Relaxed structures from a DFT study of SO2 adsorbed on Si(100)-(2×1), with one OH and one H on each dimer, and every OH on the same side of the row

They can include metastable forms and reference structures, such as a clean host or a free molecule. Learned potentials proposed many of the starting structures, and made any amorphous part.

A slab (H24O6SSi56), relaxed in r2SCAN+rVV10 with the first 32 atoms held:
87
Lattice="10.8715 0 0 0 10.8715 0 0 0 28" pbc="T T F"
H 0.806 0.806 5.006
H 6.239 0.804 5
H 1.912 1.912 5.006
H 7.35 1.914 5
H 3.524 3.524 5.006
H 8.957 3.522 5
H 4.63 4.63 5.006
H 10.068 4.632 5
H 0.804 6.239 5
H 6.242 6.242 5.006
H 7.348 7.348 5.006
H 1.914 7.35 5
H 3.522 8.957 5
H 8.959 8.959 5.006
H 4.632 10.068 5
H 10.066 10.066 5.006
Si 0 0 5.928
Si 5.436 0 5.928
Si 2.718 2.718 5.928
Si 8.154 2.718 5.928
Si 0 5.436 5.928
Si 5.436 5.436 5.928
Si 2.718 8.154 5.928
Si 8.154 8.154 5.928
Si 4.077 1.359 7.287
Si 9.513 1.359 7.287
Si 1.359 4.077 7.287
Si 6.795 4.077 7.287
Si 4.077 6.795 7.287
Si 9.513 6.795 7.287
Si 1.359 9.513 7.287
Si 6.795 9.513 7.287
Si 8.133 0.024 8.643
Si 5.46 2.706 8.643
Si 10.848 2.739 8.643
Si 8.168 5.409 8.644
Si 2.697 5.462 8.645
Si 0.032 8.136 8.643
Si 5.411 8.175 8.645
Si 2.734 10.842 8.644
Si 1.348 1.347 9.921
Si 4.086 4.092 9.927
Si 6.778 6.78 9.924
Si 9.527 9.524 9.917
Si 6.798 1.367 10.074
Si 9.509 4.074 10.078
Si 1.373 6.808 10.084
Si 4.065 9.5 10.082
Si 2.743 2.69 11.207
Si 8.19 8.119 11.197
Si 10.866 0.003 11.275
Si 5.418 5.452 11.29
Si 5.429 0.002 11.447
Si 8.156 2.715 11.488
Si 0.011 5.436 11.453
Si 2.726 8.149 11.52
Si 1.444 3.987 12.647
Si 6.883 9.427 12.62
Si 4.015 1.419 12.721
Si 6.725 4.141 12.734
Si 9.464 6.856 12.717
Si 9.57 1.298 12.779
Si 4.127 6.724 12.834
Si 1.293 9.59 12.753
Si 2.209 0.529 13.942
Si 0.517 2.257 13.943
Si 4.938 3.205 13.942
Si 7.679 5.924 13.933
Si 6.015 7.671 13.917
Si 10.366 8.655 13.943
Si 8.616 10.324 13.919
Si 3.174 4.862 13.973
H 5.303 2.819 15.339
H 8.038 5.59 15.344
O 2.867 8.221 15.256
H 2.58 0.213 15.354
H 10.688 8.29 15.355
O 7.931 10.559 15.434
O 0.115 2.762 15.472
O 2.509 5.022 15.483
O 5.774 8.242 15.493
H 6.33 9.004 15.722
H 0.694 3.453 15.819
H 8.451 0.175 16.08
H 2.962 5.579 16.136
S 3.558 8.248 16.525
O 3.696 6.969 17.193

A slab (H24O6SSi56), relaxed in r2SCAN+rVV10 with the first 32 atoms held:
87
Lattice="10.8715 0 0 0 10.8715 0 0 0 28" pbc="T T F"
H 0.806 0.806 5.006
H 6.239 0.804 5
H 1.912 1.912 5.006
H 7.35 1.914 5
H 3.524 3.524 5.006
H 8.957 3.522 5
H 4.63 4.63 5.006
H 10.068 4.632 5
H 0.804 6.239 5
H 6.242 6.242 5.006
H 7.348 7.348 5.006
H 1.914 7.35 5
H 3.522 8.957 5
H 8.959 8.959 5.006
H 4.632 10.068 5
H 10.066 10.066 5.006
Si 0 0 5.928
Si 5.436 0 5.928
Si 2.718 2.718 5.928
Si 8.154 2.718 5.928
Si 0 5.436 5.928
Si 5.436 5.436 5.928
Si 2.718 8.154 5.928
Si 8.154 8.154 5.928
Si 4.077 1.359 7.287
Si 9.513 1.359 7.287
Si 1.359 4.077 7.287
Si 6.795 4.077 7.287
Si 4.077 6.795 7.287
Si 9.513 6.795 7.287
Si 1.359 9.513 7.287
Si 6.795 9.513 7.287
Si 8.131 0.028 8.643
Si 5.461 2.706 8.645
Si 10.846 2.74 8.645
Si 8.168 5.408 8.644
Si 2.699 5.46 8.645
Si 0.031 8.136 8.642
Si 5.411 8.175 8.645
Si 2.733 10.844 8.643
Si 1.348 1.349 9.92
Si 4.087 4.09 9.929
Si 6.777 6.779 9.924
Si 9.526 9.526 9.912
Si 6.8 1.371 10.08
Si 9.503 4.072 10.081
Si 1.371 6.802 10.081
Si 4.069 9.507 10.081
Si 2.745 2.686 11.208
Si 8.19 8.121 11.19
Si 10.863 0.006 11.271
Si 5.423 5.445 11.293
Si 5.43 0.009 11.454
Si 8.15 2.721 11.504
Si 0.007 5.431 11.451
Si 2.727 8.15 11.505
Si 1.443 3.981 12.643
Si 6.889 9.43 12.617
Si 4.018 1.428 12.731
Si 9.459 6.855 12.706
Si 1.294 9.588 12.739
Si 9.573 1.297 12.784
Si 6.718 4.147 12.764
Si 4.128 6.727 12.818
Si 2.219 0.513 13.945
Si 0.525 2.248 13.95
Si 7.682 5.942 13.946
Si 5.999 7.684 13.913
Si 10.372 8.646 13.933
Si 8.624 10.319 13.921
Si 4.916 3.22 13.972
Si 3.152 4.889 13.972
H 2.592 0.148 15.345
H 8.104 5.613 15.336
H 10.712 8.275 15.34
H 5.275 2.806 15.36
O 2.416 5.136 15.436
O 5.679 8.328 15.447
O 7.939 10.547 15.437
O 0.122 2.762 15.475
H 6.279 9.049 15.698
H 0.672 3.485 15.804
H 8.45 0.175 16.081
H 2.82 5.751 16.07
O 5.533 5.606 16.453
S 5.091 6.747 17.222
O 3.664 7.002 17.204

A slab (H24O6SSi56), relaxed in r2SCAN+rVV10 with the first 32 atoms held:
87
Lattice="10.8715 0 0 0 10.8715 0 0 0 28" pbc="T T F"
H 0.806 0.806 5.006
H 6.239 0.804 5
H 1.912 1.912 5.006
H 7.35 1.914 5
H 3.524 3.524 5.006
H 8.957 3.522 5
H 4.63 4.63 5.006
H 10.068 4.632 5
H 0.804 6.239 5
H 6.242 6.242 5.006
H 7.348 7.348 5.006
H 1.914 7.35 5
H 3.522 8.957 5
H 8.959 8.959 5.006
H 4.632 10.068 5
H 10.066 10.066 5.006
Si 0 0 5.928
Si 5.436 0 5.928
Si 2.718 2.718 5.928
Si 8.154 2.718 5.928
Si 0 5.436 5.928
Si 5.436 5.436 5.928
Si 2.718 8.154 5.928
Si 8.154 8.154 5.928
Si 4.077 1.359 7.287
Si 9.513 1.359 7.287
Si 1.359 4.077 7.287
Si 6.795 4.077 7.287
Si 4.077 6.795 7.287
Si 9.513 6.795 7.287
Si 1.359 9.513 7.287
Si 6.795 9.513 7.287
Si 8.13 0.022 8.644
Si 5.453 2.689 8.642
Si 10.851 2.742 8.646
Si 8.185 5.416 8.642
Si 2.694 5.457 8.643
Si 0.015 8.128 8.644
Si 5.414 8.179 8.643
Si 2.741 10.86 8.646
Si 1.365 1.372 9.933
Si 4.064 4.062 9.918
Si 6.809 6.805 9.913
Si 9.503 9.506 9.925
Si 6.791 1.355 10.081
Si 9.521 4.082 10.084
Si 1.35 6.787 10.077
Si 4.082 9.524 10.077
Si 5.474 5.398 11.191
Si 0.021 10.847 11.222
Si 2.709 2.732 11.284
Si 8.146 8.158 11.269
Si 2.713 8.157 11.447
Si 5.438 0.001 11.497
Si 8.159 2.713 11.463
Si 0.007 5.43 11.502
Si 4.169 6.705 12.61
Si 9.589 1.267 12.674
Si 4.009 1.432 12.747
Si 6.734 4.135 12.72
Si 9.445 6.866 12.738
Si 1.3 9.571 12.726
Si 1.414 4.01 12.809
Si 6.853 9.446 12.78
Si 2.22 0.489 13.947
Si 3.271 4.971 13.917
Si 7.65 5.93 13.937
Si 5.898 7.599 13.918
Si 10.374 8.66 13.944
Si 0.467 2.158 13.964
Si 4.947 3.223 13.954
Si 8.673 10.387 13.958
H 2.575 0.106 15.346
H 7.992 5.564 15.345
H 10.749 8.295 15.345
H 5.33 2.877 15.353
O 2.972 5.641 15.443
O 5.199 7.826 15.426
O 10.731 2.403 15.489
O 8.246 10.864 15.489
H 3.581 6.369 15.657
H 8.802 0.685 15.865
H 0.538 2.666 16.129
H 5.726 8.265 16.1
O 2.325 3.087 16.709
S 2.782 4.246 17.456
O 4.172 4.269 17.821
